Relaxed point defects in BaRuO3 (P63/mmc)

Each is one defect in a periodic cell, named by the atoms that it adds and removes. Nearby atoms may have rearranged, and its site needn't be the most stable one. Unless it was free, the lattice is the bulk crystal's, which may come from another functional.

One O vacancy (Ba12O35Ru12), relaxed in r2SCAN:
59
Lattice="0 0 9.5391 8.6214 4.9776 0 -8.6214 4.9776 0" pbc="T T T"
Ba 0.023 0.047 0.004
O -4.316 2.531 0
O -1.435 2.537 0.012
Ba -2.896 5.024 0.004
O -1.439 7.515 0.012
O 1.442 7.509 0
O 1.451 2.612 0.081
O 4.297 2.612 0.081
Ru -2.87 1.686 1.103
Ru -0.004 6.664 1.103
Ru 2.874 1.751 1.157
O -1.531 0.92 2.384
O 1.55 0.917 2.384
O -2.885 3.23 2.384
Ba -5.748 3.337 2.384
Ba -0.068 3.369 2.384
Ba 5.816 3.369 2.384
O -4.424 5.894 2.384
O -1.343 5.898 2.384
O 1.324 5.859 2.384
O 4.424 5.859 2.384
O 0.011 8.207 2.384
Ru 2.874 1.75 3.612
Ru -2.87 1.687 3.665
Ru -0.003 6.664 3.665
O 1.451 2.613 4.687
O 4.297 2.613 4.687
Ba 0.022 0.047 4.765
O -4.316 2.533 4.768
O -1.435 2.539 4.756
O -5.748 5.012 4.833
Ba -2.896 5.025 4.765
O -0.027 5.041 4.789
O 5.775 5.041 4.789
O -1.438 7.516 4.756
O 1.442 7.51 4.768
Ba 2.874 5.06 4.916
Ru -5.748 3.346 5.866
Ru 0.004 3.366 5.858
Ru 5.744 3.366 5.858
Ba -2.834 1.708 7.154
Ba 2.874 1.68 7.154
O 0.03 1.825 7.153
O -7.079 4.101 7.154
O -4.416 4.101 7.154
O -1.33 4.108 7.154
O 1.339 4.122 7.154
O 4.408 4.122 7.154
O 7.077 4.108 7.154
Ba -0.039 6.686 7.154
O -2.904 6.802 7.153
O 2.874 6.759 7.153
Ru -5.748 3.345 8.442
Ru 0.004 3.365 8.45
Ru 5.744 3.365 8.45
Ba 2.874 5.059 9.391
O -5.748 5.01 9.476
O -0.027 5.04 9.519
O 5.775 5.04 9.519
